Relaxed crystal structures

VTc3 (Fm-3m), relaxed in r2SCAN:
{"group": "Fm-3m", "cell": {"a": 6.081}, "sites": [["V", "4a", 0, 0, 0], ["Tc", "4b", 0.5, 0.5, 0.5], ["Tc", "8c", 0.25, 0.25, 0.25]]}

TiV7 (Im-3m), relaxed in r2SCAN:
{"group": "Im-3m", "cell": {"a": 6.094}, "sites": [["Ti", "2a", 0, 0, 0], ["V", "6b", 0, 0.5, 0.5], ["V", "8c", 0.25, 0.25, 0.25]]}

VTc7 (P-6m2), relaxed in r2SCAN:
{"group": "P-6m2", "cell": {"a": 5.458, "c": 4.387}, "sites": [["V", "1a", 0, 0, 0], ["Tc", "3j", 0.5, 0.5, 0], ["Tc", "1f", "2/3", "1/3", 0.5], ["Tc", "3k", 0.1649, 0.8351, 0.5]]}

V5MoGe2 (P-4m2), relaxed in r2SCAN:
{"group": "P-4m2", "cell": {"a": 4.755, "c": 4.8}, "sites": [["Mo", "1a", 0, 0, 0], ["V", "1d", 0, 0, 0.5], ["V", "4k", 0.2507, 0.5, 0.2457], ["Ge", "2g", 0, 0.5, 0.7402]]}

V5MoGe2 (C2), relaxed in r2SCAN:
{"group": "C2", "cell": {"a": 11.66, "b": 6.756, "c": 6.748, "beta": 125.29}, "sites": [["V", "2a", 0, 0, 0], ["V", "2b", 0, 0.4967, 0.5], ["V", "4c", 0.1238, 0.8773, 0.498], ["V", "4c", 0.1247, 0.1266, 0.7495], ["V", "4c", 0.1254, 0.3754, 0.9976], ["V", "4c", 0.25, 0.4988, 0.7512], ["Mo", "4c", 0.1263, 0.6265, 0.2513], ["Ge", "4c", 0.1219, 0.2477, 0.37], ["Ge", "4c", 0.1275, 0.7529, 0.8707]]}

V5MoGe2 (Amm2), relaxed in r2SCAN:
{"group": "Amm2", "cell": {"a": 4.357, "b": 5.786, "c": 8.798}, "sites": [["V", "2a", 0, 0, 0], ["V", "4d", 0, 0.2437, 0.263], ["V", "4e", 0.5, 0.2456, 0.4714], ["Mo", "2b", 0.5, 0, 0.7351], ["Ge", "2a", 0, 0, 0.5199], ["Ge", "2b", 0.5, 0, 0.2121]]}
